Relaxed surfaces of NaO (Cmce)

Miller indices refer to the conventional cell with roughly a = 6.0 Å, b = 6.2 Å, c = 5.6 Å. A slab's termination, or an adsorbate's site, needn't be the most stable one. Unless it was free, the lattice is the bulk crystal's, which may come from another functional.

A (111) slab (16 Na and 16 O atoms), relaxed in PBEsol:
32
Lattice="4.297 0 0 0.0976 7.0516 0 0 0 27.3965" pbc="T T F"
Na 2.595 1.733 7.556
O 0.417 2.502 7.874
Na 4.025 4.794 8.022
O 1.877 5.514 8.617
O 2.731 6.752 8.557
Na 0.47 0.408 9.096
O 3.979 2.718 9.186
Na 1.806 3.518 9.775
Na 2.671 6.193 10.815
O 0.521 6.921 11.383
Na 3.922 2.157 11.454
O 1.776 2.898 12.022
O 2.62 4.149 11.96
Na 0.47 4.884 12.525
O 3.877 0.128 12.609
Na 1.727 0.861 13.171
Na 2.57 3.574 14.225
O 0.42 4.306 14.787
Na 3.925 6.602 14.872
O 1.678 0.285 15.437
O 2.521 1.536 15.374
Na 0.375 2.277 15.943
O 3.874 4.565 16.013
Na 1.724 5.293 16.581
Na 2.491 0.916 17.621
O 0.318 1.716 18.21
Na 3.827 4.026 18.301
O 1.664 4.734 18.84
O 2.518 5.972 18.779
Na 0.37 6.692 19.375
O 3.88 1.932 19.523
Na 1.702 2.701 19.84

A (221) slab (24 Na and 24 O atoms), relaxed in PBEsol with the first 19 atoms held:
48
Lattice="4.297 0 0 0.0976 11.9805 0 0 0 26.9466" pbc="T T F"
O 2.617 9.191 11.42
Na 1.727 1.157 11.516
Na 3.925 7.148 11.516
Na 2.57 4.063 11.75
Na 0.47 10.053 11.75
O 1.778 8.01 11.846
O 0.42 4.924 12.082
O 3.877 5.517 13.189
O 2.52 2.431 13.425
Na 3.827 0.387 13.521
Na 1.727 6.377 13.521
Na 0.372 3.292 13.755
Na 2.57 9.283 13.755
O 1.68 1.249 13.851
O 0.42 10.144 14.087
O 3.877 10.737 15.194
O 2.52 7.651 15.431
Na 3.827 5.607 15.526
Na 1.727 11.597 15.526
Na 4.051 8.564 7.435
O 2.795 10.607 7.455
Na 0.654 11.266 7.681
Na 2.593 5.578 7.879
O 1.947 9.418 7.86
O 0.418 6.38 7.98
O 4.001 6.97 9.186
O 2.62 3.954 9.447
Na 3.894 1.973 9.549
Na 1.831 7.899 9.524
Na 2.687 10.794 9.738
Na 0.463 4.782 9.75
O 1.756 2.789 9.851
O 0.519 11.733 10.002
O 3.89 0.273 11.157
Na 2.474 2.462 15.748
Na 0.374 8.545 15.787
O 1.721 6.472 15.941
O 0.293 3.403 16.075
O 3.851 3.972 17.275
O 2.38 0.949 17.439
Na 1.674 4.706 17.409
Na 3.779 10.935 17.52
Na 0.228 1.755 17.821
Na 2.491 7.899 17.778
O 1.608 11.766 17.832
O 0.309 8.689 18.058
O 3.752 9.328 19.136
Na 1.583 10.07 19.403

A (101) slab (24 Na and 24 O atoms), relaxed in PBEsol:
48
Lattice="6.1456 0 0 0 8.2073 0 0 0 25.7485" pbc="T T F"
O 0.633 4.099 7.483
O 5.513 8.203 7.483
Na 5.294 2.304 7.635
Na 0.852 6.407 7.635
Na 1.959 2.321 7.852
Na 4.187 6.425 7.852
O 0.629 0.521 8.119
O 5.517 4.624 8.119
O 3.617 1.876 9.33
O 2.528 5.98 9.33
Na 2.116 0.111 9.785
Na 5.199 0.185 9.803
Na 4.03 4.215 9.785
Na 0.947 4.288 9.803
O 2.515 2.51 10.158
O 3.63 6.614 10.158
O 5.56 3.775 11.514
O 0.585 7.879 11.514
Na 0.957 2.047 11.832
Na 5.188 6.15 11.832
Na 4.019 2.053 11.862
Na 2.127 6.157 11.862
O 5.546 0.322 12.187
O 0.599 4.426 12.187
O 2.474 1.583 13.562
O 3.672 5.686 13.562
Na 2.116 3.962 13.917
Na 5.2 3.955 13.886
Na 0.946 8.059 13.886
Na 4.03 8.066 13.917
O 3.658 2.233 14.235
O 2.488 6.337 14.235
O 0.558 3.498 15.591
O 5.588 7.602 15.591
Na 2.126 1.72 15.946
Na 4.02 5.824 15.946
Na 5.189 1.794 15.964
Na 0.957 5.897 15.964
O 0.545 0.029 16.419
O 5.601 4.132 16.419
O 3.702 1.384 17.63
O 2.444 5.488 17.63
Na 1.114 3.687 17.897
Na 5.032 7.791 17.897
Na 3.925 3.705 18.114
Na 2.221 7.809 18.114
O 2.44 1.909 18.266
O 3.706 6.013 18.266
